Relaxed crystal structures

MnS (P63/mmc), relaxed in r2SCAN+rVV10:
{"group": "P6_3/mmc", "cell": {"a": 3.591, "c": 6.01}, "sites": [["Mn", "2a", 0, 0, 0], ["S", "2c", "1/3", "2/3", 0.25]]}

MnS2 (Pnnm), relaxed in r2SCAN+rVV10:
{"group": "Pnnm", "cell": {"a": 4.897, "b": 6.009, "c": 3.773}, "sites": [["Mn", "2a", 0, 0, 0], ["S", "4g", 0.1703, 0.3949, 0]]}

Mn2SeS (P-6m2), relaxed in r2SCAN+rVV10:
{"group": "P-6m2", "cell": {"a": 3.687, "c": 6.143}, "sites": [["Mn", "2g", 0, 0, 0.2399], ["S", "1c", "1/3", "2/3", 0], ["Se", "1f", "2/3", "1/3", 0.5]]}

MnSO4 (Cmcm), relaxed in r2SCAN+rVV10:
{"group": "Cmcm", "cell": {"a": 5.282, "b": 7.983, "c": 6.729}, "sites": [["Mn", "4a", 0, 0, 0], ["S", "4c", 0, 0.3563, 0.25], ["O", "8f", 0, 0.2562, 0.0681], ["O", "8g", 0.2305, 0.4662, 0.25]]}

Mn3Se2S (Cmcm), relaxed in r2SCAN+rVV10:
{"group": "Cmcm", "cell": {"a": 11.196, "b": 6.454, "c": 6.164}, "sites": [["Mn", "4a", 0, 0, 0], ["Mn", "8e", 0.3442, 0, 0], ["S", "4c", 0, 0.3337, 0.25], ["Se", "8g", 0.1675, 0.8343, 0.25]]}

Mn2PCl (P-6m2), relaxed in r2SCAN+rVV10:
{"group": "P-6m2", "cell": {"a": 3.615, "c": 6.373}, "sites": [["Mn", "2g", 0, 0, 0.2075], ["P", "1c", "1/3", "2/3", 0], ["Cl", "1f", "2/3", "1/3", 0.5]]}

NiMn2S3 (P63/mcm), relaxed in r2SCAN+rVV10:
{"group": "P6_3/mcm", "cell": {"a": 6.133, "c": 5.899}, "sites": [["Ni", "2b", 0, 0, 0], ["Mn", "4d", "1/3", "2/3", 0], ["S", "6g", 0.3198, 0, 0.25]]}

NiMn2S3 (P6322), relaxed in r2SCAN+rVV10:
{"group": "P6_322", "cell": {"a": 6.156, "c": 5.864}, "sites": [["Mn", "2b", 0, 0, 0.25], ["Ni", "2c", "1/3", "2/3", 0.25], ["Mn", "2d", "1/3", "2/3", 0.75], ["S", "6g", 0.3374, 0, 0]]}
